Relaxed crystal structures

HfSe2Br2 (C2/m), relaxed in r2SCAN+rVV10:
{"group": "C2/m", "cell": {"a": 6.714, "b": 12.386, "c": 6.999, "beta": 111.53}, "sites": [["Hf", "4g", 0, 0.1405, 0], ["Se", "4i", 0.1343, 0, 0.3291], ["Se", "4i", 0.3346, 0, 0.1174], ["Br", "8j", 0.2282, 0.2128, 0.759]]}

Hf2N2S (P-3m1), relaxed in r2SCAN+rVV10:
{"group": "P-3m1", "cell": {"a": 3.57, "c": 6.398}, "sites": [["Hf", "2d", "1/3", "2/3", 0.2961], ["N", "2d", "1/3", "2/3", 0.6344], ["S", "1a", 0, 0, 0]]}

BaHf(BO3)2 (R-3c), relaxed in r2SCAN+rVV10:
{"group": "R-3c", "cell": {"a": 5.151, "c": 33.504}, "sites": [["Ba", "6a", 0, 0, 0.25], ["Hf", "6b", 0, 0, 0], ["B", "12c", 0, 0, 0.1308], ["O", "36f", 0.033, 0.4606, 0.2967]]}

K2HfF6 (C2/c), relaxed in r2SCAN+rVV10:
{"group": "C2/c", "cell": {"a": 6.512, "b": 11.253, "c": 6.828, "beta": 91.27}, "sites": [["K", "8f", 0.0217, 0.1555, 0.0015], ["Hf", "4e", 0, 0.4509, 0.25], ["F", "8f", 0.0334, 0.3998, 0.9531], ["F", "8f", 0.191, 0.3038, 0.277], ["F", "8f", 0.2079, 0.0129, 0.2786]]}
